Relaxed surfaces of BaPd5 (Pnma)

Miller indices refer to the conventional cell with roughly a = 13.4 Å, b = 5.4 Å, c = 6.8 Å. A slab's termination, or an adsorbate's site, needn't be the most stable one. Unless it was free, the lattice is the bulk crystal's, which may come from another functional.

A (101) slab (8 Ba and 40 Pd atoms), relaxed in r2SCAN:
48
Lattice="5.2993 0 0 0 15.245 0 0 0 27.2528" pbc="T T F"
Ba 1.325 6.206 8.186
Pd 3.974 8.503 8.598
Pd 0.001 14.96 8.565
Pd 2.649 14.96 8.565
Pd 1.325 9.168 8.743
Ba 3.974 11.559 8.998
Pd 1.325 1.905 9.256
Pd 3.974 1.652 9.863
Pd 3.974 6.223 10.148
Pd 2.653 3.92 10.305
Pd 5.295 3.92 10.305
Pd 1.325 13.408 10.269
Pd 3.974 14.139 10.72
Pd 2.651 8.405 10.991
Pd 5.298 8.405 10.991
Pd 1.325 10.772 11.046
Pd 1.325 6.105 11.184
Ba 1.325 0.728 12.046
Pd 3.974 10.46 11.97
Pd 3.974 2.861 12.435
Pd 0.009 12.733 12.518
Pd 2.641 12.733 12.518
Pd 1.325 3.81 12.709
Ba 3.974 5.934 13.302
Ba 1.325 9.419 13.951
Pd 3.974 11.543 14.544
Pd 2.659 2.62 14.735
Pd 5.29 2.62 14.735
Pd 1.325 12.492 14.818
Ba 3.974 14.625 15.207
Pd 1.325 4.893 15.283
Pd 3.974 9.248 16.069
Pd 3.974 4.581 16.206
Pd 0.001 6.949 16.262
Pd 2.649 6.949 16.262
Pd 1.325 1.215 16.533
Pd 0.004 11.433 16.948
Pd 2.646 11.433 16.948
Pd 3.974 1.945 16.984
Pd 1.325 9.13 17.105
Pd 1.325 13.701 17.39
Pd 3.974 13.448 17.997
Ba 1.325 3.794 18.255
Pd 3.974 6.185 18.51
Pd 2.651 0.393 18.688
Pd 5.298 0.393 18.688
Pd 1.325 6.85 18.655
Ba 3.974 9.147 19.067

A (100) slab (4 Ba and 20 Pd atoms), relaxed in r2SCAN with the first 10 atoms held:
24
Lattice="5.2993 0 0 0 6.8419 0 0 0 28.3162" pbc="T T F"
Pd 2.654 1.339 11.516
Pd 5.295 1.339 11.516
Ba 1.325 4.53 12.024
Pd 3.974 6.482 13.132
Pd 1.325 0.36 13.604
Ba 3.974 2.312 14.712
Pd 0.004 5.502 15.22
Pd 2.645 5.502 15.22
Pd 1.325 0.81 16.342
Pd 1.325 3.591 16.503
Ba 3.974 1.161 8.03
Pd 0.01 4.703 8.46
Pd 2.639 4.703 8.46
Pd 1.325 2.627 9.539
Pd 1.325 6.71 9.62
Pd 3.974 3.234 10.228
Pd 3.974 6.056 10.383
Pd 3.974 0.209 16.985
Pd 3.974 4.324 17.279
Pd 2.663 2.088 18.256
Pd 5.286 2.088 18.256
Ba 1.325 5.834 18.936
Pd 3.974 3.658 19.949
Pd 1.325 3.17 20.254

A (221) slab (20 Ba and 100 Pd atoms), relaxed in r2SCAN:
120
Lattice="14.674 0 0 1.9137 14.492 0 0 0 27.3446" pbc="T T F"
Pd 14.937 6.198 8.238
Pd 7.699 13.536 8.748
Ba 10.456 8.938 8.783
Pd 9.672 2.625 8.869
Pd 2.604 5.239 8.912
Pd 9.949 5.245 8.891
Pd 14.071 8.605 8.944
Ba 6.585 4.642 8.989
Pd 12.444 6.429 9.045
Pd 4.572 7.143 8.977
Pd 6.815 8.556 8.964
Pd 1.501 10.344 9.04
Ba 1.252 2.017 9.149
Pd 2.798 12.674 9.09
Pd 10.029 0.056 9.208
Pd 4.985 1.472 9.213
Pd 8.029 10.954 9.19
Pd 10.135 12.63 9.16
Pd 5.137 13.952 9.233
Pd 12.238 1.447 9.254
Ba 13.775 12.193 9.31
Pd 7.576 0.924 9.647
Pd 1.958 7.752 9.651
Pd 11.971 3.957 9.99
Pd 8.549 6.998 10.266
Pd 3.97 3.59 10.409
Pd 15.952 14.371 10.531
Ba 4.348 10.024 10.747
Pd 3.536 6.083 11.221
Pd 10.845 6.1 11.22
Pd 6.028 7.306 11.233
Pd 12.7 8.157 11.157
Ba 14.781 5.674 11.312
Pd 7.734 9.408 11.308
Pd 15.001 9.478 11.254
Pd 9.798 11.162 11.327
Pd 1.728 11.764 11.382
Pd 3.753 13.505 11.417
Pd 11.489 0.261 11.545
Pd 3.536 1.126 11.468
Pd 6.092 2.249 11.5
Pd 13.336 2.28 11.528
Pd 10.992 13.561 11.47
Ba 7.345 13.095 11.742
Ba 9.519 2.853 11.769
Pd 10.185 8.556 12.122
Pd 5.654 4.797 12.292
Pd 0.956 1.34 12.43
Pd 2.317 8.097 12.396
Pd 12.269 4.439 12.732
Pd 7.614 0.664 13.086
Ba 12.507 10.782 13.347
Pd 4.513 6.961 13.467
Pd 11.865 6.979 13.486
Pd 14.298 8.224 13.508
Pd 6.435 8.85 13.541
Ba 8.379 6.438 13.624
Pd 8.66 10.284 13.612
Pd 15.998 10.317 13.567
Pd 3.372 12.048 13.599
Ba 3.104 3.672 13.72
Pd 10.024 12.555 13.745
Pd 4.736 14.318 13.732
Pd 5.047 1.261 13.804
Pd 11.858 1.886 13.836
Pd 12.072 14.285 13.778
Pd 6.969 3.149 13.877
Pd 14.291 3.131 13.859
Ba 15.563 13.821 13.998
Pd 3.869 9.446 14.259
Pd 13.888 5.671 14.612
Pd 9.165 2.013 14.949
Pd 10.527 8.77 14.915
Pd 5.829 5.313 15.052
Pd 1.298 1.554 15.223
Ba 1.963 7.258 15.576
Ba 6.051 11.508 15.603
Pd 12.82 7.83 15.816
Pd 5.39 7.862 15.844
Pd 14.667 9.85 15.8
Pd 7.947 8.984 15.877
Pd 2.404 11.042 15.875
Pd 9.643 11.098 15.927
Pd 3.748 0.702 16.037
Ba 11.376 4.436 16.032
Pd 11.668 12.838 15.963
Pd 3.598 13.441 16.017
Pd 11.156 0.633 16.09
Pd 5.454 2.804 16.112
Pd 0.637 4.01 16.124
Pd 7.947 4.027 16.124
Pd 13.457 1.953 16.188
Ba 7.135 0.086 16.598
Pd 12.118 10.231 16.814
Pd 7.513 6.521 16.936
Pd 2.933 3.112 17.079
Pd 14.186 6.153 17.355
Pd 9.525 2.358 17.694
Pd 3.906 9.186 17.698
Ba 14.295 12.409 18.035
Pd 6.497 8.638 18.132
Pd 13.918 8.663 18.091
Pd 1.453 10.055 18.137
Pd 8.259 10.65 18.111
Ba 10.231 8.093 18.196
Pd 3.261 11.973 18.184
Pd 5.367 13.649 18.154
Pd 13.712 3.681 18.299
Pd 10.598 11.928 18.254
Pd 11.895 14.258 18.304
Pd 12.085 1.505 18.401
Pd 4.667 1.554 18.381
Pd 6.91 2.967 18.368
Pd 8.879 4.872 18.433
Ba 4.897 5.468 18.355
Pd 1.533 4.866 18.454
Pd 1.81 7.485 18.476
Ba 1.027 1.172 18.562
Pd 5.697 11.066 18.597
Pd 11.219 3.912 19.107

A (321) slab (20 Ba and 100 Pd atoms), relaxed in r2SCAN:
120
Lattice="14.674 0 0 -4.4664 15.5094 0 0 0 26.8106" pbc="T T F"
Pd 7.683 14.602 8.247
Pd 3.998 1.725 8.449
Ba 7.736 1.958 8.438
Pd 11.33 1.595 8.567
Pd 1.638 0.494 8.673
Pd 3.702 4.34 8.901
Pd 0.279 7.463 8.948
Pd 10.199 13.836 8.852
Pd 2.777 13.916 8.878
Pd 5.179 15.054 8.886
Ba 10.495 10.159 9.043
Ba -0.981 13.568 9.117
Pd 1.44 11.655 9.162
Pd 8.09 12.195 9.153
Pd -0.635 9.93 9.32
Pd 6.822 9.859 9.3
Pd 10.339 3.958 9.404
Pd 13.732 0.812 9.545
Pd 4.504 8.632 9.492
Pd 2.669 6.636 9.602
Pd 9.965 6.538 9.706
Pd -2.239 7.79 9.678
Ba 6.421 6.244 9.84
Pd 5.685 0.304 10.029
Ba 1.066 3.439 10.195
Pd 1.921 9.191 10.176
Pd 5.112 2.903 10.592
Pd 12.398 2.828 10.658
Pd 9.874 1.665 10.804
Pd 8.567 8.495 10.811
Pd 3.154 1.041 10.871
Pd 12.083 5.467 10.977
Ba 4.274 11.58 10.96
Pd -3.519 15.032 11.033
Pd 3.696 15.101 11.057
Pd 9.852 12.721 11.227
Pd 1.643 13.4 11.276
Ba 7.32 14.639 11.412
Pd 3.953 5.209 11.451
Pd 7.748 11.016 11.495
Pd 0.321 11.075 11.498
Pd -1.949 9.719 11.598
Pd 7.318 2.048 11.726
Pd 6.019 8.979 11.733
Pd 10.849 7.721 11.899
Pd 3.508 7.786 11.869
Ba 0.14 7.301 12.065
Pd 14.131 1.515 12.227
Pd 10.185 10.273 12.426
Ba 9.51 4.562 12.554
Pd 13.371 4.025 12.804
Pd 5.997 4.091 12.771
Pd 3.525 2.887 12.883
Pd 2.256 9.86 12.915
Pd 11.51 2.056 13.073
Pd 1.909 0.727 13.164
Pd 9.196 0.722 13.212
Pd 5.57 6.672 13.174
Ba -2.123 12.646 13.325
Pd 3.333 13.976 13.422
Pd 10.063 14.524 13.388
Ba 5.312 0.344 13.486
Pd 12.292 6.317 13.636
Pd 1.28 12.263 13.647
Pd 8.666 12.268 13.599
Pd 6.353 10.934 13.737
Pd 0.933 3.129 13.895
Pd -0.336 10.102 13.927
Pd 11.866 8.899 14.04
Pd 4.491 8.965 14.006
Ba 8.353 8.428 14.256
Pd 7.677 2.717 14.385
Pd 3.732 11.475 14.583
Ba 3.049 5.688 14.745
Pd -0.319 5.204 14.941
Pd 7.014 5.269 14.912
Pd 11.844 4.011 15.078
Pd 10.544 10.942 15.084
Pd 5.138 3.271 15.213
Pd 2.868 1.915 15.312
Pd 10.115 1.973 15.315
Pd -0.764 7.781 15.359
Ba 6.076 13.86 15.399
Pd -2.921 15.099 15.535
Pd 8.011 0.269 15.583
Pd 5.779 7.523 15.834
Pd 9.7 13.398 15.753
Pd 2.241 13.467 15.778
Ba 13.589 1.41 15.851
Pd 0.034 11.949 15.94
Pd 9.296 4.495 16
Pd 7.989 11.325 16.006
Pd -1.923 10.087 16.219
Pd 5.465 10.162 16.152
Pd 1.267 3.799 16.634
Ba 2.123 9.551 16.615
Pd -2.497 12.686 16.781
Ba 11.442 6.746 16.97
Pd 5.427 5.2 17.132
Pd 7.897 6.451 17.105
Pd 0.52 6.354 17.209
Pd 13.359 4.358 17.319
Pd 4.13 12.177 17.265
Pd 7.524 9.031 17.407
Pd 3.824 3.06 17.491
Pd 11.04 3.131 17.51
Pd 1.748 1.335 17.648
Pd 9.772 0.795 17.658
Ba -0.297 14.932 17.694
Ba 7.368 2.831 17.768
Pd 2.91 5.526 17.863
Pd -0.514 8.649 17.91
Pd 8.217 13.445 17.924
Pd -4.055 14.583 17.932
Pd 3.198 14.663 17.959
Pd 1.55 12.496 18.137
Pd 6.532 11.395 18.243
Ba 10.126 11.031 18.372
Pd -0.81 11.265 18.361
Pd 5.713 13.897 18.563

A (211) slab (12 Ba and 60 Pd atoms), relaxed in r2SCAN:
72
Lattice="8.6541 0 0 -2.1642 15.994 0 0 0 27.8977" pbc="T T F"
Pd -0.153 1.846 8.079
Pd 4.179 2.482 8.756
Pd 1.763 3.584 8.8
Pd 2.29 15.838 8.97
Ba 1.59 7.091 9.313
Pd 2.035 0.924 9.361
Ba 5.858 14.885 9.551
Pd 6.403 1.497 9.688
Pd 3.872 4.925 9.681
Pd 2.739 13.346 9.871
Pd 5.322 7.045 10.293
Pd 2.821 10.772 10.327
Pd 0.108 2.463 10.572
Pd 0.581 14.706 10.63
Pd 0.566 12.038 10.961
Pd -0.976 7.828 11.121
Ba 6.023 10.502 11.123
Pd 1.636 4.495 11.278
Pd 3.401 8.479 11.428
Pd 3.208 15.473 11.446
Ba 3.685 2.208 11.824
Pd 0.999 9.549 11.766
Pd 0.926 0.245 11.902
Pd 3.765 5.894 12.144
Pd 7.083 1.377 12.265
Ba 7.054 4.89 12.347
Pd -1.073 13.582 12.369
Pd 1.237 6.94 12.466
Pd 5.593 7.719 12.928
Ba 2.69 12.513 13.14
Pd 5.357 14.823 13.058
Pd 0.583 2.725 13.163
Pd 0.964 15.185 13.219
Pd -0.564 11.122 13.287
Pd -0.539 8.524 13.73
Pd 2.144 4.763 13.88
Pd 5.429 0.257 14.018
Pd 5.948 12.49 14.167
Pd 5.973 9.891 14.611
Pd 6.991 2.295 14.735
Pd 4.446 5.828 14.678
Pd 0.052 6.191 14.84
Ba 2.719 8.5 14.757
Pd -0.184 13.295 14.97
Pd 4.172 14.073 15.431
Pd 6.483 7.432 15.528
Ba 0.519 0.13 15.551
Pd 0.49 3.642 15.633
Pd 1.644 15.119 15.754
Pd 6.647 4.775 15.996
Ba 3.888 2.812 16.074
Pd 4.41 11.465 16.132
Pd 2.201 5.54 16.452
Pd 2.008 12.534 16.47
Pd 5.937 0.524 16.62
Ba -0.613 10.512 16.775
Pd 6.385 13.185 16.776
Pd 4.843 8.975 16.937
Pd 7.465 2.557 17.326
Pd 4.828 6.307 17.268
Pd 2.588 10.241 17.57
Pd 0.087 13.968 17.605
Pd 2.67 7.668 18.027
Pd 3.701 0.095 18.216
Pd 1.17 3.523 18.21
Ba -0.448 6.129 18.347
Pd 5.538 4.095 18.536
Ba 3.819 13.923 18.585
Pd 3.119 5.176 18.928
Pd 5.81 1.436 19.098
Pd 3.395 2.537 19.142
Pd 7.727 3.174 19.819

A (221) slab (20 Ba and 100 Pd atoms), relaxed in r2SCAN with the first 36 atoms held:
120
Lattice="14.674 0 0 1.9137 14.492 0 0 0 27.2454" pbc="T T F"
Pd 3.551 1.095 11.546
Pd 11.485 0.356 11.569
Pd 6.032 2.305 11.592
Pd 13.372 2.308 11.599
Ba 7.254 13.007 11.745
Pd 10.165 8.563 12.158
Pd 5.598 4.812 12.377
Pd 0.957 1.286 12.545
Pd 2.231 7.982 12.615
Pd 12.264 4.456 12.783
Pd 7.698 0.705 13.002
Ba 12.523 10.753 13.415
Pd 4.491 6.96 13.561
Pd 11.831 6.963 13.568
Pd 14.312 8.173 13.614
Pd 6.378 8.911 13.592
Ba 8.376 6.455 13.66
Pd 8.638 10.302 13.663
Pd 15.978 10.305 13.67
Pd 3.365 12.035 13.7
Ba 3.107 3.655 13.823
Pd 10.031 12.568 13.783
Pd 4.759 14.3 13.82
Pd 12.092 14.297 13.813
Pd 5.104 1.199 13.891
Pd 11.845 1.938 13.869
Pd 14.326 3.148 13.915
Pd 6.992 3.15 13.922
Ba 15.547 13.849 14.068
Pd 3.785 9.406 14.481
Pd 13.892 5.654 14.7
Pd 9.251 2.129 14.868
Pd 10.525 8.824 14.937
Pd 5.884 5.298 15.106
Pd 1.318 1.547 15.325
Ba 6.143 11.596 15.737
Pd 15.569 14.054 8.092
Pd 14.965 6.326 8.229
Pd 10.07 2.757 8.624
Pd 7.652 13.453 8.727
Ba 10.462 8.908 8.809
Pd 10.001 5.348 8.907
Pd 2.555 5.263 8.995
Pd 4.536 7.146 9.046
Pd 6.793 8.534 9.03
Pd 14.052 8.669 9.047
Ba 6.494 4.716 9.068
Pd 12.493 6.473 9.102
Pd 1.486 10.367 9.124
Ba 1.244 1.972 9.15
Pd 8.062 10.896 9.213
Pd 10.146 12.595 9.184
Pd 2.823 12.658 9.163
Pd 9.923 0.208 9.277
Pd 5.001 1.432 9.309
Pd 12.299 1.448 9.278
Pd 5.126 13.935 9.285
Ba 13.616 12.137 9.421
Pd 1.941 7.776 9.788
Pd 12.048 4 10.031
Pd 7.409 0.582 10.113
Pd 8.541 6.998 10.329
Pd 3.928 3.584 10.462
Pd 16.002 14.392 10.705
Ba 4.271 9.948 10.909
Pd 3.512 6.091 11.301
Pd 10.864 6.122 11.27
Pd 6.014 7.302 11.311
Pd 12.717 8.157 11.266
Ba 14.785 5.647 11.363
Pd 7.707 9.407 11.368
Pd 15.027 9.462 11.364
Pd 9.787 11.154 11.372
Pd 1.717 11.763 11.474
Pd 3.785 13.462 11.507
Pd 11.096 13.47 11.507
Ba 9.517 2.881 11.614
Ba 1.958 7.266 15.943
Pd 5.452 7.8 15.894
Pd 12.776 7.798 15.898
Pd 7.952 9.005 15.918
Pd 14.645 9.801 15.892
Pd 2.28 11.149 15.966
Pd 9.625 11.138 15.972
Pd 11.706 12.83 15.991
Pd 11.151 0.648 16.118
Pd 3.783 0.683 16.11
Pd 3.611 13.443 16.109
Pd 13.452 1.945 16.227
Pd 5.472 2.797 16.168
Pd 0.648 4.003 16.187
Pd 7.975 4.023 16.176
Ba 11.416 4.418 16.235
Ba 7.23 0.146 16.579
Pd 12.09 10.232 16.84
Pd 7.573 6.527 17.017
Pd 2.945 3.079 17.142
Pd 4.11 9.582 17.317
Pd 14.127 6.104 17.456
Pd 9.51 2.326 17.698
Ba 14.339 12.347 18.088
Ba 10.18 8.195 18.247
Pd 6.493 8.687 18.158
Pd 13.823 8.688 18.174
Pd 1.582 9.852 18.169
Pd 8.265 10.695 18.184
Pd 10.617 11.932 18.296
Pd 3.22 12.005 18.299
Pd 5.335 13.681 18.268
Pd 11.927 14.238 18.345
Pd 4.689 1.545 18.45
Pd 12.013 1.609 18.414
Pd 6.94 2.93 18.429
Pd 13.842 3.535 18.392
Ba 5.019 5.37 18.402
Pd 1.583 4.84 18.517
Pd 8.923 4.823 18.474
Ba 1.054 1.161 18.666
Pd 5.731 11.144 18.795
Pd 1.269 7.378 19.023

A (311) slab (16 Ba and 80 Pd atoms), relaxed in r2SCAN:
96
Lattice="8.6541 0 0 1.0808 18.5356 0 0 0 27.9736" pbc="T T F"
Pd 8.441 1.181 8.039
Pd 8.548 8.789 8.236
Pd 5.482 17.612 8.581
Ba 6.799 3.678 8.685
Pd 4.852 5.98 8.72
Pd 4.144 1.73 8.793
Pd 6.075 12.394 9.041
Pd 5.982 15.005 9.041
Ba 9.067 16.506 9.011
Pd 1.684 2.789 9.081
Pd 1.99 0.08 9.201
Pd 2.232 9.383 9.224
Pd 6.352 0.531 9.609
Pd 6.589 9.897 9.575
Pd 6.987 7.242 9.697
Ba 9.23 11.951 9.68
Pd 3.792 13.524 9.827
Ba 1.678 6.251 9.93
Pd 3.806 16.202 10.037
Pd 3.799 3.979 10.138
Pd 4.237 10.916 10.147
Pd 4.47 8.224 10.224
Pd 8.693 1.39 10.642
Pd 8.82 8.873 10.891
Pd 6.383 16.816 10.98
Pd 5.425 5.804 11.278
Pd 2.169 14.766 11.52
Pd 1.968 17.467 11.533
Pd 1.599 3.257 11.684
Ba 3.668 0.902 11.822
Pd 2.738 9.532 11.884
Pd 2.671 12.175 11.92
Ba 5.886 13.562 12.088
Pd 8.139 18.49 12.122
Pd 7.765 6.629 12.174
Pd 8.531 15.802 12.342
Pd 3.353 7.032 12.489
Pd 4.188 16.196 12.687
Pd 3.772 4.385 12.797
Ba 5.997 9.255 12.774
Pd 9.197 10.7 12.914
Ba 7.088 3.401 13.089
Pd 9.228 13.354 13.093
Pd 0.565 1.127 13.232
Pd 1.077 8.097 13.346
Pd 1.261 5.405 13.351
Pd 6.519 17.043 13.663
Pd 5.584 6.043 13.943
Pd 3.07 13.984 14.031
Pd 2.136 2.983 14.311
Pd 7.577 11.929 14.628
Pd 7.393 14.621 14.623
Pd 7.008 0.363 14.742
Pd 8.081 6.672 14.88
Ba 1.566 16.625 14.884
Pd 8.111 9.326 15.059
Ba 2.657 10.771 15.2
Pd 4.882 15.641 15.177
Pd 4.467 3.83 15.287
Pd 5.301 12.994 15.485
Pd 8.777 4.224 15.631
Pd 0.889 13.397 15.799
Pd 0.515 1.536 15.851
Ba 2.768 6.464 15.886
Pd 5.983 7.851 16.053
Pd 5.916 10.494 16.09
Ba 3.905 0.589 16.151
Pd 7.055 16.769 16.29
Pd 6.686 2.559 16.441
Pd 6.485 5.26 16.454
Pd 3.229 14.222 16.695
Pd 2.271 3.21 16.994
Pd 8.488 11.153 17.083
Pd 7.535 0.1 17.331
Pd 4.185 11.803 17.749
Pd 4.417 9.11 17.827
Pd 4.855 16.047 17.835
Pd 4.848 3.824 17.937
Ba 6.976 13.775 18.043
Pd 4.862 6.502 18.147
Ba 8.078 8.075 18.294
Pd 1.667 12.784 18.277
Pd 1.222 0.959 18.365
Pd 2.065 10.129 18.398
Pd 6.422 10.643 18.75
Pd 5.583 1.41 18.773
Pd 2.672 5.021 18.933
Pd 2.58 7.632 18.933
Pd 6.97 17.237 18.893
Ba 8.241 3.52 18.963
Pd 4.51 18.296 19.18
Pd 3.802 14.046 19.253
Ba 1.856 16.348 19.289
Pd 3.172 2.414 19.392
Pd 8.76 11.237 19.738
Pd 7.786 0.309 19.934

A (210) slab (12 Ba and 60 Pd atoms), relaxed in r2SCAN:
72
Lattice="6.8419 0 0 0 17.2606 0 0 0 28.789" pbc="T T F"
Ba 1.107 7.118 8.298
Ba 2.314 15.748 8.298
Pd 2.203 2.226 9.059
Pd 1.218 10.856 9.059
Pd 4.633 6.908 9.292
Pd 5.63 15.538 9.292
Pd 0.167 0.545 9.434
Pd 3.072 4.714 9.367
Pd 3.254 9.175 9.434
Pd 0.349 13.344 9.367
Pd 4.343 0.609 9.523
Pd 5.92 9.239 9.523
Pd 2.537 6.88 11.009
Pd 0.884 15.511 11.009
Pd 3.857 2.723 11.129
Pd 6.599 7.06 11.099
Pd 6.406 11.353 11.129
Pd 3.664 15.691 11.099
Pd 2.121 0.667 11.187
Pd 1.3 9.298 11.187
Pd 4.714 5.238 11.381
Pd 5.549 13.868 11.381
Ba 1.017 3.958 11.848
Ba 2.404 12.589 11.848
Ba 5.763 0.248 12.552
Ba 4.5 8.879 12.552
Pd 1.302 7.654 13.253
Pd 2.118 16.284 13.253
Pd 3.053 1.508 13.502
Pd 4.728 3.602 13.464
Pd 3.211 5.832 13.52
Pd 0.368 10.138 13.502
Pd 5.535 12.232 13.464
Pd 0.21 14.463 13.52
Pd 6.001 5.96 13.628
Pd 4.262 14.59 13.628
Pd 2.58 3.662 15.161
Pd 0.841 12.292 15.161
Pd 6.631 3.789 15.269
Pd 1.307 6.019 15.325
Pd 6.474 8.114 15.287
Pd 3.631 12.419 15.269
Pd 2.114 14.65 15.325
Pd 3.789 16.744 15.287
Pd 4.723 1.967 15.536
Pd 5.539 10.597 15.536
Ba 1.079 0.743 16.237
Ba 2.342 9.373 16.237
Ba 4.438 5.663 16.941
Ba 5.825 14.293 16.941
Pd 1.293 4.383 17.408
Pd 2.128 13.013 17.408
Pd 4.721 0.324 17.602
Pd 5.541 8.954 17.602
Pd 3.178 2.561 17.69
Pd 0.436 6.898 17.66
Pd 0.243 11.191 17.69
Pd 2.985 15.528 17.66
Pd 5.958 2.741 17.78
Pd 4.305 11.371 17.78
Pd 2.499 0.382 19.266
Pd 0.922 9.013 19.266
Pd 6.675 0.446 19.355
Pd 6.493 4.907 19.422
Pd 3.588 9.077 19.355
Pd 3.77 13.538 19.422
Pd 1.212 2.713 19.497
Pd 2.209 11.344 19.497
Pd 5.624 7.395 19.73
Pd 4.639 16.025 19.73
Ba 4.528 2.503 20.491
Ba 5.735 11.134 20.491

A (410) slab (16 Ba and 80 Pd atoms), relaxed in r2SCAN:
96
Lattice="6.8419 0 0 0 25.1975 0 0 0 27.0138" pbc="T T F"
Pd 4.678 2.55 7.982
Pd 5.585 15.149 7.982
Pd 2.564 4.07 8.244
Pd 0.857 16.668 8.244
Ba 1.213 1.017 8.308
Pd 6.742 4.084 8.317
Ba 2.208 13.615 8.308
Pd 3.521 16.683 8.317
Pd 0.278 10.802 8.754
Pd 3.143 23.4 8.754
Pd 1.252 6.317 9.072
Pd 2.168 18.915 9.072
Pd 4.684 0.277 9.359
Pd 5.579 12.876 9.359
Pd 6.618 8.386 9.779
Pd 3.644 20.985 9.779
Ba 4.612 5.589 10.023
Ba 5.651 18.188 10.023
Pd 3.299 2.35 10.272
Pd 6.059 2.408 10.304
Pd 0.122 14.949 10.272
Pd 4.203 15.007 10.304
Pd 1.394 4.169 10.623
Pd 2.027 16.767 10.623
Pd 5.527 10.637 10.819
Pd 4.736 23.236 10.819
Ba 2.393 9.284 10.955
Pd 0.892 12.29 10.966
Ba 1.028 21.883 10.955
Pd 2.529 24.889 10.966
Pd 3.638 12.445 11.163
Pd 6.625 25.044 11.163
Pd 0.368 6.404 11.549
Pd 3.053 19.003 11.549
Pd 1.332 1.906 11.958
Pd 2.089 14.505 11.958
Pd 5.488 8.367 12.207
Pd 4.775 20.966 12.207
Pd 6.478 3.901 12.596
Pd 3.785 16.5 12.596
Pd 0.205 10.443 13.004
Pd 3.216 23.042 13.004
Ba 4.479 1.028 13.155
Pd 4.241 10.554 13.172
Ba 5.784 13.627 13.155
Pd 6.022 23.153 13.172
Pd 2.085 12.269 13.404
Pd 1.336 24.868 13.404
Pd 5.506 6.145 13.61
Pd 4.757 18.744 13.61
Pd 0.82 7.86 13.842
Pd 2.601 20.459 13.842
Ba 2.363 4.787 13.859
Ba 1.058 17.386 13.859
Pd 3.626 7.971 14.009
Pd 6.637 20.57 14.009
Pd 0.364 1.915 14.418
Pd 3.057 14.513 14.418
Pd 2.067 10.047 14.807
Pd 1.354 22.646 14.807
Pd 5.51 3.909 15.056
Pd 4.753 16.508 15.056
Pd 3.789 12.01 15.464
Pd 6.474 24.609 15.464
Pd 0.217 5.969 15.851
Pd 3.204 18.568 15.851
Pd 4.312 6.124 16.048
Pd 5.95 18.723 16.048
Ba 5.814 9.13 16.059
Ba 4.449 21.729 16.059
Pd 2.106 7.777 16.195
Pd 1.315 20.376 16.195
Pd 5.448 1.647 16.39
Pd 4.815 14.246 16.39
Pd 0.782 3.408 16.709
Pd 3.543 3.465 16.741
Pd 2.638 16.006 16.709
Pd 6.72 16.064 16.741
Ba 2.23 0.227 16.99
Ba 1.191 12.826 16.99
Pd 3.197 10.028 17.235
Pd 0.224 22.627 17.235
Pd 2.158 5.538 17.655
Pd 1.263 18.137 17.655
Pd 4.673 12.098 17.941
Pd 5.589 24.697 17.941
Pd 3.699 7.613 18.26
Pd 6.564 20.211 18.26
Pd 0.1 1.731 18.697
Ba 5.629 4.799 18.706
Pd 3.321 14.33 18.697
Ba 4.634 17.398 18.706
Pd 4.278 1.746 18.77
Pd 5.985 14.345 18.77
Pd 2.164 3.265 19.032
Pd 1.257 15.864 19.032
